Relaxed structures from a DFT study of Rh on Ru's site at the I2 stacking fault on (0001) in Ru (P63/mmc)

They can include metastable forms and reference structures, such as a clean host or a free molecule. Learned potentials proposed many of the starting structures, and made any amorphous part.

A guest at one site (RhRu143), relaxed in r2SCAN:
144
Lattice="8.1128 -4.6839 0 0 9.3679 0 -1.3521 -0.7807 25.6536" pbc="T T T"
Ru 6.762 -3.903 2.088
Ru 2.706 -1.56 2.087
Ru 5.41 -1.561 2.089
Ru 1.353 0.781 2.092
Ru 4.057 0.781 2.088
Ru 6.762 0.781 2.089
Ru 0.002 3.123 2.087
Ru 2.705 3.123 2.088
Ru 5.41 3.123 2.089
Ru 1.353 5.466 2.089
Ru 4.058 5.465 2.089
Ru 0.001 7.808 2.088
Ru 4.06 -2.34 4.223
Ru 6.764 -2.34 4.225
Ru 0.003 0.002 4.222
Ru 2.709 0.002 4.222
Ru 5.412 0.002 4.222
Ru 1.356 2.345 4.222
Ru 4.061 2.344 4.225
Ru 6.764 2.344 4.222
Ru 0.004 4.686 4.223
Ru 2.708 4.686 4.222
Ru 5.412 4.686 4.222
Ru 1.356 7.028 4.225
Ru 6.762 -3.905 6.36
Ru 2.706 -1.56 6.359
Ru 5.41 -1.562 6.364
Ru 1.352 0.781 6.359
Ru 4.056 0.779 6.36
Ru 6.761 0.781 6.362
Ru 0.002 3.123 6.359
Ru 2.703 3.123 6.36
Ru 5.408 3.122 6.363
Ru 1.352 5.466 6.364
Ru 4.057 5.465 6.362
Ru -0.001 7.808 6.36
Ru 4.058 -2.342 8.472
Ru 6.766 -2.343 8.475
Ru 0 0 8.468
Ru 2.707 0 8.468
Ru 5.411 0.001 8.472
Ru 1.354 2.344 8.468
Ru 4.055 2.341 8.475
Ru 6.762 2.342 8.472
Ru 0.001 4.685 8.472
Ru 2.707 4.686 8.472
Ru 5.41 4.685 8.472
Ru 1.354 7.031 8.475
Ru 6.734 -3.913 10.607
Ru 2.706 -1.579 10.608
Ru 5.398 -1.567 10.607
Rh 1.343 0.775 10.622
Ru 4.063 0.771 10.607
Ru 6.751 0.775 10.604
Ru -0.015 3.133 10.608
Ru 2.699 3.133 10.607
Ru 5.4 3.117 10.606
Ru 1.342 5.458 10.607
Ru 4.047 5.459 10.604
Ru -0.022 7.788 10.607
Ru 5.421 -3.118 12.838
Ru 1.362 -0.785 12.846
Ru 4.064 -0.773 12.833
Ru 6.773 -0.776 12.839
Ru 0.001 1.571 12.846
Ru 2.722 1.572 12.845
Ru 5.417 1.566 12.839
Ru 1.362 3.906 12.833
Ru 4.064 3.908 12.839
Ru 6.774 3.911 12.833
Ru 0.01 6.254 12.838
Ru 2.714 6.253 12.839
Ru 4.056 -2.343 14.971
Ru 6.759 -2.342 14.968
Ru -0.002 -0.001 14.969
Ru 2.703 -0.001 14.968
Ru 5.407 -0.002 14.971
Ru 1.351 2.341 14.968
Ru 4.055 2.341 14.969
Ru 6.758 2.341 14.971
Ru -0.001 4.684 14.971
Ru 2.702 4.684 14.971
Ru 5.407 4.682 14.971
Ru 1.351 7.025 14.968
Ru 5.409 -3.123 17.084
Ru 1.352 -0.781 17.083
Ru 4.056 -0.781 17.081
Ru 6.761 -0.781 17.083
Ru 0 1.561 17.083
Ru 2.704 1.561 17.083
Ru 5.408 1.561 17.083
Ru 1.352 3.903 17.081
Ru 4.056 3.903 17.083
Ru 6.76 3.903 17.082
Ru 0 6.245 17.084
Ru 2.704 6.245 17.083
Ru 4.053 -2.344 19.222
Ru 6.757 -2.344 19.221
Ru -0.004 -0.002 19.222
Ru 2.701 -0.002 19.222
Ru 5.404 -0.002 19.223
Ru 1.348 2.34 19.222
Ru 4.053 2.34 19.22
Ru 6.757 2.34 19.222
Ru -0.004 4.682 19.222
Ru 2.7 4.682 19.223
Ru 5.405 4.682 19.222
Ru 1.348 7.024 19.221
Ru 5.407 -3.124 21.356
Ru 1.351 -0.781 21.356
Ru 4.055 -0.781 21.354
Ru 6.759 -0.782 21.355
Ru -0.001 1.56 21.356
Ru 2.703 1.56 21.356
Ru 5.407 1.56 21.355
Ru 1.351 3.902 21.354
Ru 4.055 3.903 21.355
Ru 6.76 3.903 21.354
Ru -0.002 6.245 21.356
Ru 2.703 6.245 21.355
Ru 4.054 -2.343 23.485
Ru 6.758 -2.343 23.484
Ru -0.003 -0.002 23.487
Ru 2.702 -0.001 23.485
Ru 5.406 -0.002 23.485
Ru 1.35 2.341 23.485
Ru 4.054 2.34 23.484
Ru 6.758 2.341 23.485
Ru -0.002 4.683 23.485
Ru 2.702 4.683 23.485
Ru 5.406 4.682 23.485
Ru 1.35 7.024 23.484
Ru 2.706 -3.121 25.614
Ru 5.411 -3.121 25.614
Ru -1.35 -0.779 25.611
Ru 1.355 -0.779 25.612
Ru 4.059 -0.779 25.613
Ru 0.002 1.563 25.612
Ru 2.706 1.563 25.614
Ru 5.411 1.562 25.614
Ru -1.35 3.905 25.614
Ru 1.355 3.905 25.613
Ru 4.059 3.905 25.614
Ru 0.002 6.247 25.614

A guest at one site (RhRu143), relaxed in r2SCAN:
144
Lattice="8.1128 -4.6839 0 0 9.3679 0 -1.3521 -0.7807 25.6536" pbc="T T T"
Ru 6.762 -3.902 2.088
Ru 2.706 -1.56 2.091
Ru 5.41 -1.561 2.089
Ru 1.354 0.782 2.088
Ru 4.058 0.782 2.089
Ru 6.762 0.782 2.088
Ru 0.002 3.123 2.091
Ru 2.706 3.123 2.089
Ru 5.41 3.124 2.091
Ru 1.354 5.466 2.089
Ru 4.058 5.465 2.088
Ru 0.001 7.807 2.088
Ru 4.059 -2.339 4.224
Ru 6.763 -2.34 4.223
Ru 0.004 0.002 4.222
Ru 2.709 0.004 4.223
Ru 5.413 0.002 4.223
Ru 1.358 2.344 4.223
Ru 4.061 2.345 4.224
Ru 6.766 2.343 4.223
Ru 0.004 4.685 4.224
Ru 2.708 4.686 4.223
Ru 5.412 4.688 4.223
Ru 1.355 7.027 4.223
Ru 6.758 -3.902 6.347
Ru 1.356 0.783 6.347
Ru 0 7.804 6.347
Ru 2.704 -1.56 6.361
Ru 5.409 -1.56 6.361
Ru 4.058 0.781 6.361
Ru 6.76 0.78 6.361
Ru 0 3.121 6.361
Ru 2.705 3.124 6.361
Ru 5.41 3.124 6.362
Ru 1.354 5.464 6.361
Ru 4.056 5.464 6.361
Ru 4.058 -2.341 8.474
Ru 6.758 -2.339 8.474
Rh 0.001 0.001 8.479
Ru 2.71 0.004 8.474
Ru 5.411 0.001 8.474
Ru 1.358 2.345 8.474
Ru 4.058 2.343 8.474
Ru 6.763 2.339 8.474
Ru 0.002 4.685 8.474
Ru 2.706 4.685 8.474
Ru 5.407 4.688 8.474
Ru 1.354 7.022 8.474
Ru 6.738 -3.9 10.624
Ru 2.695 -1.568 10.603
Ru 5.4 -1.57 10.609
Ru 1.358 0.784 10.625
Ru 4.044 0.777 10.609
Ru 6.753 0.777 10.61
Ru -0.01 3.118 10.603
Ru 2.695 3.114 10.609
Ru 5.396 3.115 10.603
Ru 1.341 5.462 10.609
Ru 4.049 5.46 10.61
Ru -0.009 7.786 10.624
Ru 5.423 -3.122 12.831
Ru 1.361 -0.774 12.838
Ru 4.068 -0.776 12.838
Ru 6.77 -0.772 12.837
Ru 0.01 1.566 12.838
Ru 2.707 1.563 12.83
Ru 5.417 1.565 12.837
Ru 1.362 3.911 12.838
Ru 4.063 3.909 12.837
Ru 6.771 3.909 12.839
Ru 2.716 6.249 12.837
Ru 0.008 6.257 12.831
Ru 4.053 -2.342 14.972
Ru 6.758 -2.343 14.971
Ru -0.002 -0.001 14.972
Ru 2.703 -0.001 14.971
Ru 5.407 -0.001 14.968
Ru 1.351 2.341 14.971
Ru 4.056 2.342 14.973
Ru 6.759 2.34 14.971
Ru -0.002 4.681 14.972
Ru 2.702 4.683 14.968
Ru 5.406 4.683 14.971
Ru 1.35 7.024 14.971
Ru 5.408 -3.122 17.082
Ru 1.352 -0.781 17.083
Ru 4.056 -0.781 17.084
Ru 6.76 -0.781 17.083
Ru -0.001 1.561 17.083
Ru 2.705 1.561 17.082
Ru 5.408 1.561 17.083
Ru 1.351 3.903 17.084
Ru 4.056 3.903 17.083
Ru 6.76 3.903 17.083
Ru 0 6.245 17.082
Ru 2.704 6.245 17.083
Ru 4.053 -2.345 19.222
Ru 6.757 -2.344 19.222
Ru -0.004 -0.002 19.221
Ru 2.7 -0.002 19.221
Ru 5.405 -0.002 19.22
Ru 1.348 2.34 19.221
Ru 4.053 2.34 19.222
Ru 6.757 2.34 19.221
Ru -0.004 4.682 19.222
Ru 2.7 4.682 19.22
Ru 5.405 4.681 19.221
Ru 1.348 7.024 19.222
Ru 5.407 -3.124 21.355
Ru 1.351 -0.781 21.355
Ru 4.055 -0.781 21.356
Ru 6.759 -0.782 21.355
Ru -0.001 1.56 21.355
Ru 2.702 1.56 21.354
Ru 5.407 1.56 21.355
Ru 1.351 3.903 21.356
Ru 4.055 3.903 21.355
Ru 6.76 3.903 21.358
Ru -0.002 6.245 21.355
Ru 2.703 6.244 21.355
Ru 4.054 -2.343 23.485
Ru 6.758 -2.343 23.485
Ru -0.002 -0.001 23.483
Ru 2.702 -0.001 23.485
Ru 5.406 -0.001 23.484
Ru 1.35 2.341 23.485
Ru 4.054 2.341 23.486
Ru 6.758 2.34 23.483
Ru -0.002 4.683 23.485
Ru 2.702 4.683 23.484
Ru 5.406 4.683 23.483
Ru 1.35 7.024 23.485
Ru 2.706 -3.121 25.614
Ru 5.411 -3.122 25.611
Ru -1.35 -0.779 25.613
Ru 1.354 -0.779 25.612
Ru 4.059 -0.779 25.613
Ru 0.003 1.562 25.612
Ru 2.707 1.563 25.613
Ru 5.411 1.563 25.612
Ru -1.35 3.904 25.614
Ru 1.354 3.905 25.613
Ru 4.059 3.905 25.612
Ru 0.002 6.247 25.611

A guest at one site (RhRu143), relaxed in r2SCAN:
144
Lattice="8.1128 -4.6839 0 0 9.3679 0 -1.3521 -0.7807 25.6536" pbc="T T T"
Ru 6.762 -3.904 2.09
Ru 2.707 -1.56 2.089
Ru 5.411 -1.561 2.09
Ru 1.353 0.781 2.086
Ru 4.058 0.78 2.089
Ru 6.762 0.781 2.088
Ru 0.002 3.124 2.089
Ru 2.705 3.124 2.089
Ru 5.409 3.123 2.089
Ru 1.354 5.466 2.09
Ru 4.058 5.465 2.088
Ru 0 7.808 2.09
Ru 4.061 -2.341 4.221
Ru 6.765 -2.34 4.224
Ru 0.001 0 4.211
Ru 2.711 0 4.211
Ru 5.414 0.002 4.221
Ru 1.356 2.348 4.211
Ru 4.059 2.344 4.224
Ru 6.763 2.343 4.221
Ru 0.003 4.688 4.221
Ru 2.709 4.688 4.221
Ru 5.41 4.686 4.221
Ru 1.356 7.029 4.224
Ru 6.754 -3.906 6.362
Ru 2.711 -1.566 6.362
Ru 5.408 -1.561 6.362
Rh 1.352 0.781 6.357
Ru 4.063 0.778 6.362
Ru 6.761 0.781 6.362
Ru -0.001 3.131 6.362
Ru 2.705 3.13 6.362
Ru 5.409 3.123 6.362
Ru 1.352 5.464 6.362
Ru 4.056 5.465 6.362
Ru -0.006 7.802 6.362
Ru 4.06 -2.343 8.476
Ru 6.763 -2.341 8.472
Ru 0 0 8.485
Ru 2.706 0.001 8.485
Ru 5.412 0 8.476
Ru 1.354 2.343 8.485
Ru 4.058 2.343 8.472
Ru 6.761 2.341 8.476
Ru 0.001 4.687 8.476
Ru 2.706 4.687 8.476
Ru 5.408 4.684 8.476
Ru 1.354 7.027 8.472
Ru 6.752 -3.911 10.605
Ru 2.696 -1.565 10.605
Ru 5.4 -1.567 10.607
Ru 1.342 0.775 10.614
Ru 4.046 0.773 10.604
Ru 6.75 0.775 10.608
Ru -0.008 3.117 10.605
Ru 2.693 3.117 10.604
Ru 5.398 3.117 10.608
Ru 1.343 5.46 10.607
Ru 4.046 5.458 10.608
Ru -0.011 7.803 10.605
Ru 5.418 -3.117 12.839
Ru 1.362 -0.777 12.838
Ru 4.066 -0.775 12.837
Ru 6.77 -0.775 12.839
Ru 0.008 1.569 12.838
Ru 2.716 1.568 12.838
Ru 5.419 1.568 12.839
Ru 1.362 3.909 12.837
Ru 4.067 3.909 12.839
Ru 6.769 3.908 12.837
Ru 0.01 6.251 12.839
Ru 2.714 6.251 12.839
Ru 4.055 -2.343 14.971
Ru 6.759 -2.343 14.97
Ru -0.002 -0.001 14.97
Ru 2.703 -0.001 14.97
Ru 5.407 -0.001 14.971
Ru 1.351 2.341 14.97
Ru 4.055 2.341 14.97
Ru 6.759 2.341 14.97
Ru -0.001 4.683 14.971
Ru 2.702 4.683 14.971
Ru 5.407 4.683 14.97
Ru 1.351 7.025 14.97
Ru 5.409 -3.123 17.083
Ru 1.352 -0.78 17.082
Ru 4.056 -0.781 17.082
Ru 6.761 -0.781 17.083
Ru 0 1.561 17.082
Ru 2.704 1.561 17.082
Ru 5.408 1.561 17.082
Ru 1.352 3.903 17.082
Ru 4.056 3.903 17.082
Ru 6.761 3.903 17.082
Ru 0 6.245 17.083
Ru 2.704 6.245 17.083
Ru 4.053 -2.344 19.222
Ru 6.757 -2.344 19.221
Ru -0.004 -0.002 19.223
Ru 2.701 -0.002 19.221
Ru 5.405 -0.002 19.222
Ru 1.349 2.34 19.221
Ru 4.053 2.34 19.221
Ru 6.757 2.34 19.222
Ru -0.003 4.682 19.222
Ru 2.701 4.682 19.222
Ru 5.405 4.682 19.222
Ru 1.349 7.024 19.221
Ru 5.407 -3.123 21.356
Ru 1.351 -0.781 21.355
Ru 4.055 -0.781 21.355
Ru 6.759 -0.781 21.355
Ru -0.001 1.561 21.355
Ru 2.703 1.561 21.356
Ru 5.407 1.56 21.355
Ru 1.351 3.903 21.355
Ru 4.055 3.903 21.355
Ru 6.759 3.903 21.355
Ru -0.001 6.245 21.356
Ru 2.703 6.244 21.355
Ru 4.054 -2.343 23.484
Ru 6.759 -2.343 23.483
Ru -0.002 -0.001 23.485
Ru 2.702 -0.002 23.483
Ru 5.406 -0.001 23.484
Ru 1.349 2.341 23.483
Ru 4.054 2.341 23.484
Ru 6.758 2.341 23.483
Ru -0.002 4.683 23.484
Ru 2.702 4.683 23.484
Ru 5.406 4.682 23.483
Ru 1.35 7.025 23.483
Ru 2.707 -3.121 25.613
Ru 5.411 -3.121 25.613
Ru -1.35 -0.78 25.612
Ru 1.355 -0.78 25.612
Ru 4.059 -0.779 25.613
Ru 0.002 1.563 25.612
Ru 2.707 1.563 25.613
Ru 5.411 1.563 25.613
Ru -1.35 3.904 25.613
Ru 1.354 3.905 25.613
Ru 4.059 3.905 25.613
Ru 0.002 6.247 25.613

A guest at one site (RhRu143), relaxed in r2SCAN:
144
Lattice="8.1128 -4.6839 0 0 9.3679 0 -1.3521 -0.7807 25.6536" pbc="T T T"
Ru 6.757 -3.905 2.089
Ru 2.711 -1.564 2.089
Ru 5.41 -1.56 2.089
Rh 1.354 0.782 2.09
Ru 4.063 0.778 2.089
Ru 6.762 0.781 2.089
Ru 0.001 3.13 2.089
Ru 2.706 3.13 2.089
Ru 5.41 3.124 2.089
Ru 1.353 5.465 2.089
Ru 4.058 5.465 2.089
Ru -0.004 7.804 2.089
Ru 4.061 -2.341 4.224
Ru 6.766 -2.34 4.221
Ru 0 0 4.236
Ru 2.711 0.001 4.236
Ru 5.414 0.002 4.224
Ru 1.356 2.348 4.236
Ru 4.059 2.344 4.221
Ru 6.764 2.343 4.224
Ru 0.003 4.687 4.224
Ru 2.709 4.687 4.224
Ru 5.411 4.686 4.224
Ru 1.356 7.03 4.221
Ru 6.761 -3.904 6.362
Ru 2.706 -1.561 6.362
Ru 5.41 -1.562 6.361
Ru 1.353 0.781 6.364
Ru 4.058 0.78 6.362
Ru 6.761 0.781 6.362
Ru 0.001 3.124 6.362
Ru 2.704 3.124 6.362
Ru 5.408 3.122 6.361
Ru 1.352 5.466 6.361
Ru 4.057 5.465 6.362
Ru -0.001 7.807 6.362
Ru 4.058 -2.341 8.474
Ru 6.762 -2.341 8.474
Ru 0.001 0.001 8.475
Ru 2.706 0.001 8.475
Ru 5.41 0.001 8.475
Ru 1.354 2.343 8.475
Ru 4.058 2.343 8.474
Ru 6.763 2.343 8.474
Ru 0.002 4.685 8.474
Ru 2.706 4.685 8.475
Ru 5.411 4.685 8.474
Ru 1.354 7.027 8.474
Ru 6.752 -3.91 10.609
Ru 2.695 -1.566 10.609
Ru 5.4 -1.567 10.607
Ru 1.343 0.775 10.608
Ru 4.047 0.775 10.608
Ru 6.751 0.775 10.607
Ru -0.009 3.118 10.609
Ru 2.694 3.118 10.608
Ru 5.399 3.117 10.607
Ru 1.343 5.46 10.607
Ru 4.046 5.459 10.607
Ru -0.01 7.802 10.609
Ru 5.419 -3.118 12.837
Ru 1.362 -0.775 12.837
Ru 4.066 -0.775 12.837
Ru 6.771 -0.775 12.837
Ru 0.009 1.567 12.837
Ru 2.714 1.567 12.838
Ru 5.418 1.567 12.837
Ru 1.362 3.908 12.837
Ru 4.066 3.909 12.837
Ru 6.77 3.909 12.836
Ru 0.009 6.251 12.837
Ru 2.714 6.251 12.837
Ru 4.055 -2.343 14.97
Ru 6.759 -2.343 14.97
Ru -0.002 -0.001 14.972
Ru 2.703 -0.001 14.97
Ru 5.407 -0.001 14.97
Ru 1.351 2.341 14.97
Ru 4.055 2.341 14.97
Ru 6.759 2.341 14.97
Ru -0.002 4.683 14.97
Ru 2.703 4.683 14.97
Ru 5.407 4.683 14.97
Ru 1.35 7.025 14.97
Ru 5.408 -3.123 17.083
Ru 1.352 -0.781 17.081
Ru 4.056 -0.781 17.082
Ru 6.76 -0.781 17.082
Ru 0 1.561 17.081
Ru 2.704 1.561 17.083
Ru 5.408 1.561 17.082
Ru 1.352 3.903 17.082
Ru 4.056 3.903 17.082
Ru 6.76 3.903 17.081
Ru 0 6.245 17.083
Ru 2.704 6.245 17.082
Ru 4.053 -2.344 19.221
Ru 6.757 -2.344 19.219
Ru -0.004 -0.002 19.222
Ru 2.7 -0.003 19.22
Ru 5.405 -0.002 19.221
Ru 1.348 2.34 19.22
Ru 4.052 2.34 19.221
Ru 6.756 2.34 19.22
Ru -0.004 4.682 19.221
Ru 2.7 4.682 19.221
Ru 5.405 4.681 19.22
Ru 1.348 7.024 19.219
Ru 5.407 -3.124 21.356
Ru 1.351 -0.782 21.354
Ru 4.055 -0.781 21.355
Ru 6.759 -0.782 21.355
Ru -0.002 1.561 21.354
Ru 2.703 1.56 21.356
Ru 5.407 1.56 21.355
Ru 1.351 3.902 21.355
Ru 4.055 3.902 21.355
Ru 6.759 3.902 21.354
Ru -0.001 6.245 21.356
Ru 2.703 6.244 21.355
Ru 4.055 -2.344 23.485
Ru 6.759 -2.342 23.484
Ru -0.002 -0.001 23.482
Ru 2.703 -0.003 23.484
Ru 5.406 -0.001 23.484
Ru 1.349 2.342 23.484
Ru 4.053 2.34 23.485
Ru 6.757 2.341 23.484
Ru -0.002 4.684 23.485
Ru 2.702 4.682 23.484
Ru 5.405 4.681 23.484
Ru 1.351 7.024 23.484
Ru 2.707 -3.123 25.612
Ru 5.412 -3.122 25.614
Ru 1.357 -0.781 25.6
Ru 4.06 -0.779 25.612
Ru 0.002 1.566 25.6
Ru 2.705 1.562 25.614
Ru 5.41 1.561 25.612
Ru -1.351 3.906 25.612
Ru 1.355 3.906 25.612
Ru 4.057 3.904 25.612
Ru 6.76 3.903 25.6
Ru 0.002 6.248 25.614

A guest at one site (RhRu143), relaxed in r2SCAN:
144
Lattice="8.1128 -4.6839 0 0 9.3679 0 -1.3521 -0.7807 25.6536" pbc="T T T"
Ru 6.759 -3.901 2.101
Ru 2.705 -1.56 2.088
Ru 5.409 -1.559 2.09
Ru 1.356 0.783 2.101
Ru 4.059 0.782 2.09
Ru 6.761 0.78 2.09
Ru 0.001 3.122 2.088
Ru 2.707 3.125 2.09
Ru 5.411 3.124 2.087
Ru 1.354 5.464 2.09
Ru 4.056 5.466 2.09
Ru 0.001 7.804 2.101
Ru 4.059 -2.339 4.222
Ru 6.763 -2.34 4.223
Ru 0.004 0.002 4.225
Ru 2.708 0.004 4.223
Ru 5.412 0.002 4.223
Ru 1.357 2.344 4.223
Ru 4.061 2.345 4.222
Ru 6.765 2.343 4.223
Ru 0.004 4.685 4.222
Ru 2.708 4.686 4.223
Ru 5.412 4.688 4.223
Ru 1.355 7.027 4.223
Ru 6.761 -3.903 6.363
Ru 2.705 -1.561 6.361
Ru 5.409 -1.561 6.362
Ru 1.353 0.781 6.363
Ru 4.057 0.781 6.362
Ru 6.761 0.781 6.362
Ru 0 3.123 6.361
Ru 2.704 3.123 6.362
Ru 5.409 3.123 6.361
Ru 1.352 5.465 6.362
Ru 4.057 5.465 6.362
Ru 0 7.806 6.363
Ru 4.058 -2.341 8.474
Ru 6.762 -2.342 8.476
Ru 0.002 0.001 8.474
Ru 2.706 0.001 8.475
Ru 5.41 0.001 8.474
Ru 1.354 2.343 8.475
Ru 4.058 2.343 8.475
Ru 6.763 2.343 8.476
Ru 0.002 4.685 8.474
Ru 2.706 4.685 8.474
Ru 5.41 4.685 8.476
Ru 1.353 7.027 8.476
Ru 6.751 -3.909 10.608
Ru 2.695 -1.567 10.607
Ru 5.399 -1.567 10.607
Ru 1.343 0.775 10.609
Ru 4.047 0.775 10.607
Ru 6.751 0.775 10.607
Ru -0.01 3.117 10.607
Ru 2.694 3.117 10.607
Ru 5.398 3.117 10.606
Ru 1.343 5.459 10.607
Ru 4.047 5.459 10.607
Ru -0.01 7.801 10.608
Ru 5.418 -3.118 12.837
Ru 1.362 -0.774 12.837
Ru 4.066 -0.775 12.837
Ru 6.77 -0.775 12.837
Ru 0.01 1.566 12.837
Ru 2.713 1.566 12.837
Ru 5.418 1.567 12.837
Ru 1.362 3.909 12.837
Ru 4.066 3.909 12.837
Ru 6.771 3.909 12.84
Ru 0.009 6.251 12.837
Ru 2.714 6.25 12.837
Ru 4.055 -2.343 14.97
Ru 6.759 -2.343 14.97
Ru -0.001 -0.001 14.969
Ru 2.703 -0.001 14.97
Ru 5.407 -0.001 14.97
Ru 1.351 2.341 14.97
Ru 4.055 2.341 14.971
Ru 6.759 2.341 14.969
Ru -0.001 4.683 14.97
Ru 2.702 4.683 14.97
Ru 5.407 4.683 14.969
Ru 1.351 7.025 14.97
Ru 5.408 -3.123 17.081
Ru 1.352 -0.78 17.081
Ru 4.056 -0.781 17.082
Ru 6.761 -0.781 17.082
Ru 0 1.561 17.081
Ru 2.704 1.561 17.082
Ru 5.409 1.561 17.081
Ru 1.352 3.903 17.082
Ru 4.056 3.903 17.081
Ru 6.76 3.903 17.083
Ru 0 6.245 17.081
Ru 2.704 6.245 17.082
Ru 4.053 -2.344 19.221
Ru 6.757 -2.344 19.222
Ru -0.003 -0.002 19.22
Ru 2.7 -0.002 19.221
Ru 5.405 -0.002 19.221
Ru 1.348 2.34 19.221
Ru 4.053 2.34 19.222
Ru 6.757 2.339 19.22
Ru -0.004 4.682 19.221
Ru 2.701 4.682 19.221
Ru 5.404 4.682 19.22
Ru 1.348 7.024 19.222
Ru 5.406 -3.124 21.355
Ru 1.351 -0.78 21.355
Ru 4.055 -0.781 21.355
Ru 6.759 -0.783 21.356
Ru 0 1.56 21.355
Ru 2.704 1.561 21.356
Ru 5.408 1.56 21.356
Ru 1.351 3.903 21.355
Ru 4.055 3.904 21.356
Ru 6.759 3.903 21.353
Ru -0.002 6.244 21.355
Ru 2.702 6.245 21.356
Ru 4.053 -2.342 23.483
Ru 6.758 -2.345 23.486
Ru 0.001 0 23.473
Ru 2.704 -0.001 23.483
Ru 5.406 -0.003 23.483
Ru 1.351 2.342 23.483
Ru 4.055 2.341 23.486
Ru 6.758 2.338 23.472
Ru -0.002 4.681 23.483
Ru 2.7 4.683 23.483
Ru 5.403 4.684 23.472
Ru 1.348 7.025 23.486
Ru 2.707 -3.121 25.613
Ru 5.405 -3.117 25.613
Rh -1.35 -0.78 25.612
Ru 1.361 -0.776 25.613
Ru 4.059 -0.779 25.613
Ru 0.008 1.567 25.613
Ru 2.706 1.562 25.613
Ru 5.41 1.556 25.613
Ru -1.35 3.905 25.613
Ru 1.355 3.905 25.613
Ru 4.053 3.908 25.613
Ru 0.003 6.239 25.613
